Relaxed structures from a DFT study of interstitial H near the interface of amorphous Al2O3 on amorphous InGaZnO4

They can include metastable forms and reference structures, such as a clean host or a free molecule. Learned potentials proposed many of the starting structures, and made any amorphous part.

A periodic cell (Al104Ga40HIn40O316Zn40, charge +1), relaxed in HSE06:
541
Lattice="11 11 0 -11 11 0 0 0 25.6374" pbc="T T T"
O -3.443 9.338 0.228
O 7.622 9.525 0.172
O 0.238 9.907 0.197
O 0.27 20.907 0.227
Ga -2.676 3.737 0.282
In 2.61 3.97 0.48
In 2.568 14.954 0.497
O -5.324 7.118 0.639
Zn 6.907 11.259 0.642
Ga -2.978 14.62 0.626
O 5.687 7.373 0.651
Zn -7.473 11.545 0.686
Zn 3.54 11.569 0.659
Zn -4.285 10.906 0.817
Ga -5.302 16.53 1.031
O -2.018 5.313 1.06
In -0.039 6.122 1.138
In -7.443 7.489 1.064
In 3.543 7.596 1.058
O 1.37 7.728 1.098
In -1.591 9.033 1.054
O -2.069 16.191 1.134
Ga 5.665 16.259 1.093
In -0.093 17.099 1.143
O 1.369 18.686 1.107
In -1.588 20.089 1.065
O 3.86 5.454 1.222
O -4.895 14.107 1.169
O 5.811 14.224 1.18
O 3.811 16.375 1.313
O -1.899 2.674 1.602
Zn 0.006 2.885 1.61
O -7.656 9.791 1.576
O 3.313 9.833 1.579
O -7.862 13.232 1.632
O 3.023 13.219 1.637
Zn -0.081 13.882 1.599
O 0.415 0.956 1.725
O 0.362 11.934 1.708
O -1.961 13.545 1.743
Zn -9.535 9.613 1.817
Zn 1.43 9.699 1.808
O 0.957 4.468 2.159
O 0.875 15.451 2.182
O 5.8 11.284 2.304
O -5.275 11.239 2.416
O -1.345 7.496 2.519
O -2.251 10.506 2.487
O 8.82 10.556 2.496
O -1.346 18.497 2.498
Ga -5.166 13.063 2.6
Ga 5.805 13.099 2.574
O -4.634 16.598 2.823
O -4.625 5.542 2.872
Zn -2.562 5.771 2.921
Zn -2.565 16.795 2.979
O -6.713 7.679 3.071
O 4.283 7.714 3.067
Ga -0.687 11.283 3.057
Ga 10.39 11.287 3.084
Ga -8.139 13.013 3.429
Ga 2.823 13.02 3.437
Zn -2.14 2.842 3.511
O 0.374 9.715 3.472
In -6.766 9.839 3.501
In 4.26 9.889 3.461
O 0.408 20.699 3.476
Zn -2.139 13.812 3.646
O 1.076 6.705 3.681
O 1.069 17.693 3.701
O 7.172 13.036 3.8
Ga -0.251 7.955 3.943
O -3.844 12.994 3.872
O 4.591 13.642 3.887
O -6.384 13.668 3.868
Ga -0.251 18.948 3.935
Ga 1.372 4.867 3.952
Zn -5.986 15.674 3.964
Zn 4.989 15.653 3.999
Ga 1.333 15.85 3.967
In 7.384 10.908 4.136
O -8.118 11.338 4.12
O 2.879 11.34 4.111
In -3.628 10.86 4.209
O 1.65 3.001 4.342
O -1.701 4.537 4.254
Zn 2.883 7.116 4.268
In -4.989 7.299 4.3
In 5.998 7.346 4.296
O -1.702 15.537 4.297
Zn 2.886 18.083 4.277
O -4.995 9.351 4.439
O 6.017 9.399 4.403
O 1.609 13.991 4.368
O -0.872 1.447 4.483
O 3.228 5.177 4.547
O -0.89 12.4 4.504
O 3.199 16.149 4.567
O -3.116 6.885 5.036
Zn -9.412 10.165 5.037
Zn 1.584 10.169 5.016
O -3.116 17.901 4.986
O -8.048 8.813 5.124
O 2.961 8.83 5.127
O -2.25 10.044 5.546
O 8.742 10.076 5.512
Ga -5.284 13.397 5.512
Ga 5.673 13.391 5.527
O -4.815 15.201 5.505
O 6.163 15.185 5.539
Zn 0.138 2.953 5.664
O -0.369 8.095 5.734
Zn 0.128 13.956 5.706
O -0.392 19.097 5.724
O 0.871 4.907 5.867
O 6.556 11.87 5.937
O 0.852 15.911 5.897
In -2.748 4.987 5.958
O -4.446 11.856 5.978
In -2.77 16.02 5.974
O -5.979 6.818 6.12
O 5.049 6.846 6.128
In 2.796 4.033 6.362
In 2.776 15.044 6.399
In -1.217 11.52 6.512
In 9.77 11.543 6.495
In -2.337 8.204 6.597
O -6.858 13.325 6.575
O 4.111 13.317 6.598
In -2.353 19.235 6.57
Zn 0.293 6.534 6.718
O -10.19 10.731 6.726
O 0.832 10.732 6.731
Zn 0.267 17.545 6.724
In -7.141 8.292 6.937
In 3.859 8.307 6.937
O -1.269 2.606 7.027
O -1.282 13.587 7.035
Zn -8.25 11.94 7.11
Zn 2.717 11.935 7.137
O 1.496 2.532 7.175
O 1.48 13.541 7.212
O -6.863 10.384 7.299
O 4.144 10.399 7.307
Zn -5.367 5.389 7.386
O -1.589 6.288 7.372
Zn -5.38 16.414 7.402
O -1.627 17.316 7.374
O 1.737 7.695 7.615
O 1.72 18.703 7.613
In -4.633 10.803 7.701
In 6.368 10.82 7.675
O -3.565 4.433 7.788
O -3.941 8.802 7.825
O 7.05 8.813 7.806
O -3.591 15.436 7.792
Ga 0.826 9.306 7.929
Ga 0.814 20.317 7.935
O 3.984 4.495 7.994
O 3.99 15.492 8.017
O -2.563 11.417 8.163
O 8.437 11.423 8.153
In -2.922 13.554 8.501
In 8.089 13.556 8.514
O -0.868 9.052 8.641
Ga -6.588 13.726 8.559
Ga 4.409 13.713 8.567
O -4.921 12.893 8.663
O 6.08 12.888 8.652
O -0.872 20.06 8.659
In 0.25 3.02 8.805
In 0.241 14.021 8.846
Zn -2.431 5.504 9.016
O -6.806 8.324 9.031
O 4.196 8.332 9.032
Zn -2.464 16.515 9.022
O -7.664 12.174 9.109
O 3.328 12.168 9.138
Ga -7.122 10.219 9.195
Ga 3.886 10.226 9.201
O -5.086 6.11 9.273
O 5.913 6.117 9.293
O -9.028 9.774 9.36
O 1.973 9.77 9.363
O -0.034 1.093 9.538
O -1.552 3.787 9.633
Zn 2.259 7.596 9.586
O -0.03 12.092 9.57
O -1.582 14.785 9.628
Zn 2.254 18.604 9.58
In -4.706 8.13 9.654
In 6.292 8.146 9.65
O -5.31 10.384 9.791
O 5.704 10.384 9.79
O 1.669 3.9 10.011
In -1.634 10.921 9.987
In 9.368 10.926 9.994
O 1.683 14.907 10.013
Ga -1.012 7.903 10.145
Zn -9.331 11.527 10.138
O -2.668 7.051 10.224
Zn 1.666 11.501 10.184
O -2.675 18.058 10.235
Ga -1.017 18.908 10.159
Ga 4.703 5.301 10.396
O 0.489 6.925 10.392
O -6.485 14.444 10.373
O 4.524 14.433 10.379
Ga 4.699 16.291 10.363
O 0.49 17.936 10.403
Zn -4.874 12.244 10.559
Zn 6.141 12.243 10.56
O -2.918 12.484 10.602
O 8.092 12.503 10.589
O 3.223 6.439 10.781
O 3.216 17.428 10.767
Ga 2.867 3.031 11.192
Ga 2.873 14.023 11.187
O -1.244 9.374 11.306
O -1.26 20.373 11.32
In 1.191 5.326 11.6
In 1.233 16.354 11.601
In -1.797 2.841 11.735
O -8.815 12.422 11.715
O 2.172 12.434 11.747
In -1.836 13.842 11.727
O -7.609 9.361 11.855
O 3.38 9.383 11.874
O -5.555 5.937 12.021
O 5.445 5.939 12.049
Zn -3.449 6.262 11.97
Ga -6.769 7.521 11.983
Ga 4.222 7.53 12
O -5.1 8.489 11.951
O 5.892 8.489 11.964
Zn -3.462 17.275 11.984
O 5.258 12.22 12.245
O -0.076 14.728 12.179
O -0.047 3.691 12.257
O -5.735 12.22 12.252
O -2.884 4.507 12.392
Zn -6.004 10.334 12.424
Zn 5.001 10.336 12.425
O -2.876 15.524 12.423
O 2.848 4.273 12.513
O 2.847 15.262 12.513
O -0.869 1.088 12.793
O -0.849 12.151 12.835
Ga 0.952 1.271 13.061
Ga -1.198 8.927 13.1
Ga 0.973 12.308 13.123
Ga -1.208 19.932 13.119
O -2.692 7.75 13.204
O -2.706 18.75 13.228
Ga -8.715 9.107 13.333
O 0.557 8.294 13.435
Ga 2.293 9.139 13.366
Zn 4.364 15.898 13.43
O 0.543 19.262 13.429
Zn 4.353 4.901 13.456
O 3.275 7.377 13.539
O 3.267 18.351 13.512
O 0.596 5.621 13.635
Ga -5.05 13.042 13.705
Ga 5.94 13.037 13.704
O 0.623 16.59 13.679
Ga -4.299 8.438 13.756
Ga 6.685 8.433 13.78
O -3.198 13.202 13.817
O 7.789 13.178 13.789
O -9.465 10.745 13.911
Al -0.006 14.998 13.925
Al 0.073 4.001 14.044
O 1.536 10.779 13.965
O -5.124 14.841 14.037
O 5.881 14.841 14.024
Al -3.234 4.049 14.057
O -4.731 10.189 14.072
O 6.241 10.18 14.088
Al -3.244 15.068 14.086
O 1.028 2.542 14.332
O 1.002 13.633 14.372
Al 0.664 6.983 14.648
O -1.509 9.939 14.579
O 9.484 9.929 14.609
Al 0.66 17.975 14.667
O -1.543 3.814 14.833
In -1.687 12.063 14.811
In 9.307 12.062 14.793
O -1.523 14.878 14.864
O -3.513 5.573 15.031
O -7.879 9.233 15.103
O 3.1 9.239 15.145
O -3.533 16.579 15.068
O -5.24 7.604 15.207
O 5.751 7.607 15.246
Al -7.336 7.511 15.32
Al 3.646 7.513 15.349
O 4.149 16.7 15.342
O 4.135 5.705 15.365
O -5.662 12.449 15.387
O 5.316 12.448 15.385
O -0.788 7.239 15.593
Al -9.044 10.442 15.649
O -0.788 18.233 15.618
Al 1.941 10.445 15.706
Al -4.79 10.931 15.673
Al 6.183 10.929 15.685
O 3.09 3.411 15.844
Al -5.15 5.672 15.812
O 1.98 6.775 15.755
O 1.995 17.771 15.753
O 3.078 14.41 15.863
Al -5.169 16.69 15.855
Al -2.346 6.489 16.047
Al -1.165 8.971 16.028
Al 1.422 2.534 16.079
O 0.683 4.274 16.098
Al 2.461 5.054 16.101
Al 1.399 13.551 16.131
Al 2.507 16.066 16.116
Al -2.347 17.486 16.066
Al -1.163 19.97 16.07
O -3.153 11.307 16.238
O 7.825 11.312 16.225
O -8.751 12.005 16.303
O 2.228 12.02 16.337
O -2.797 8.244 16.356
O 8.198 8.234 16.388
O 0.444 9.679 16.413
Al -6.392 13.761 16.418
Al 4.602 13.758 16.429
O 0.71 15.278 16.405
O 0.476 20.665 16.364
O -0.455 1.878 16.454
O -0.474 12.889 16.458
Al -1.154 3.583 16.651
Al -1.164 14.587 16.693
O -5.444 9.752 16.788
O 5.532 9.751 16.812
O -5.25 15.1 16.802
O 5.762 15.093 16.775
Al -4.48 8.206 16.914
Al 6.515 8.214 16.946
O -2.05 5.146 17.187
O -2.924 13.813 17.238
O 8.095 13.808 17.227
O -2.078 16.149 17.225
O -4.326 6.38 17.347
O -7.009 7.679 17.268
O 3.956 7.672 17.306
O -4.353 17.383 17.399
Al -3.695 4.32 17.605
Al -3.714 15.323 17.645
O -8.264 10.172 17.681
O 2.708 10.174 17.711
Al -6.799 9.325 17.817
Al 4.177 9.32 17.848
Al -3.094 12.163 17.783
Al 7.903 12.159 17.771
O 2.532 5.219 17.869
O -6.708 12.924 17.924
O 4.294 12.93 17.942
O 2.616 16.243 17.876
O 1.548 2.585 18.057
Al 0.967 9.591 18.127
Al -8.37 12.055 18.137
O 1.536 13.559 18.131
Al 0.995 20.591 18.069
Al 2.633 12.063 18.17
Al 2.768 17.909 18.322
Al 2.737 6.881 18.35
O -0.667 3.519 18.488
O -0.715 14.507 18.542
Al 1.131 15.355 18.46
O 1.396 18.963 18.544
O -0.804 20.099 18.545
Al -0.107 1.798 18.619
Al 1.166 4.306 18.639
O 1.378 7.951 18.585
O -0.804 9.096 18.62
O -4.509 11.539 18.649
O 6.489 11.541 18.646
O -4.241 8.482 18.695
O 6.733 8.494 18.727
O 9.333 11.821 18.741
Al -0.107 12.814 18.701
O -10.128 11.213 18.814
O -1.686 11.845 18.806
O 0.102 16.78 18.811
O 0.136 5.745 18.916
O 0.847 11.217 18.884
Al -3.782 6.77 19.128
Al -1.529 5.041 19.206
Al -1.523 16.067 19.207
Al -3.793 17.792 19.165
Al -0.292 18.451 19.246
O -3.515 4.731 19.316
O -2.048 6.822 19.324
Al -0.303 7.433 19.29
O -3.524 15.714 19.368
O -2.058 17.84 19.364
Al -5.902 12.492 19.453
Al 5.118 12.502 19.477
O -6.442 9.335 19.595
O 4.548 9.354 19.629
Al 9.494 10.314 19.64
Al -1.53 10.306 19.67
Al -4.619 9.939 19.759
Al 6.382 9.978 19.783
O -7.679 11.877 19.886
O 3.342 11.877 19.9
O 3.495 17.784 19.93
O 3.492 6.736 19.952
O 1.915 4.244 20.343
O -5.042 6.368 20.321
O 1.852 15.334 20.272
O 0.464 1.933 20.431
O 5.974 6.378 20.384
O 5.996 13.801 20.439
O -3.028 10.198 20.512
O 8.002 10.189 20.486
O 0.402 12.942 20.527
O -5.033 13.754 20.486
Al -6.13 7.765 20.707
Al 4.866 7.771 20.736
Al -10.011 11.224 20.695
O -8.938 9.775 20.836
O 2.028 9.759 20.849
Al 0.948 11.211 20.759
O -5.488 11.289 20.839
Al -4.83 15.598 20.803
Al 6.168 15.614 20.756
O -1.216 4.698 20.936
Al -7.244 10.437 20.942
O 5.58 11.356 20.887
O -1.148 15.765 20.948
O 0.094 7.473 21.017
Al 3.732 10.445 20.952
Al 2.986 16.495 21.001
O 0.178 18.491 20.956
Al 2.978 5.475 21.065
O -0.607 10.423 21.12
O -0.542 21.393 21.068
O -4.77 8.734 21.409
O 6.216 8.797 21.446
H -2.083 12.803 21.365
Al 1.347 14.084 21.41
Al 1.322 3.004 21.465
O 4.376 15.558 21.602
O 4.409 4.577 21.675
Al 1.694 19.219 21.748
Al 0.07 5.772 21.8
Al 1.648 8.172 21.765
Al -4.529 12.499 21.808
Al 6.609 12.682 21.796
Al 0.217 16.835 21.765
O -7.334 8.337 21.982
O 3.619 8.299 21.979
O 1.842 6.293 22.138
Al -3.426 9.585 22.124
Al 7.588 9.663 22.113
O -2.732 12.95 22.065
O 1.944 17.381 22.13
O 8.271 13.353 22.236
O -3.809 4.833 22.277
O -3.788 15.881 22.347
Al -2.117 4.192 22.377
Al -2.031 15.669 22.436
O -9.989 11.491 22.516
O 2.69 13.444 22.451
O -8.29 13.468 22.507
O 0.467 3.983 22.626
O 0.989 11.432 22.565
O 0.677 15.158 22.613
O -7.133 10.948 22.773
O 3.849 10.951 22.75
Al -0.416 10.221 22.89
Al -6.829 14.349 22.929
Al 4.13 14.363 22.89
Al -0.379 21.277 22.852
O -1.965 9.054 22.992
O 9.058 9.149 22.974
O -4.137 11.002 22.986
O 7.016 11.15 22.997
O -1.132 17.117 23.02
O -1.201 5.917 23.08
O -5.354 13.382 23.117
O 5.595 13.384 23.112
O 0.737 8.833 23.265
Al -8.53 11.868 23.302
Al 2.454 11.869 23.299
O 0.751 19.867 23.265
O -5.972 6.423 23.57
O 5.019 6.534 23.606
Al -6.887 7.867 23.606
Al 4.144 8.006 23.616
Al -4.436 5.706 23.682
Al -1.723 7.435 23.747
Al 5.353 10.923 23.695
Al -4.458 16.812 23.739
Al -5.693 10.742 23.777
Al -2.155 12.858 23.824
O -1.567 14.575 23.791
Al -1.712 18.576 23.76
Al 8.692 12.713 23.85
O -1.671 3.532 24.189
O -3.421 7.099 24.16
O 5.378 9.211 24.199
O -1.023 11.535 24.157
O 10.009 11.547 24.17
Al 0.145 14.929 24.244
O -3.409 18.211 24.164
Al 0.116 3.921 24.313
O -5.682 9.057 24.29
O 2.826 8.121 24.748
O -6.891 14.406 24.706
O 4.037 14.484 24.659
O 2.807 19.007 24.746
Al 1.027 8.397 24.996
O -8.845 11.529 24.96
O 2.123 11.594 24.967
O -3.407 13.177 25.006
Al -5.232 13.585 24.996
Al 5.713 13.683 25.01
Al 1.033 19.386 25.004
O -4.329 4.559 25.075
Al 6.569 8.312 25.141
O 1.02 5.125 25.205
O -0.746 7.643 25.218
Al -4.466 8.108 25.163
O 5.186 11.85 25.212
O 7.505 12.967 25.171
O -4.388 15.752 25.173
O 0.977 16.111 25.226
O -0.754 18.666 25.241
O 0.598 2.566 25.327
O -5.723 11.755 25.265
O 0.433 13.56 25.299
Al 0.441 0.74 25.49
Al 0.402 11.739 25.475
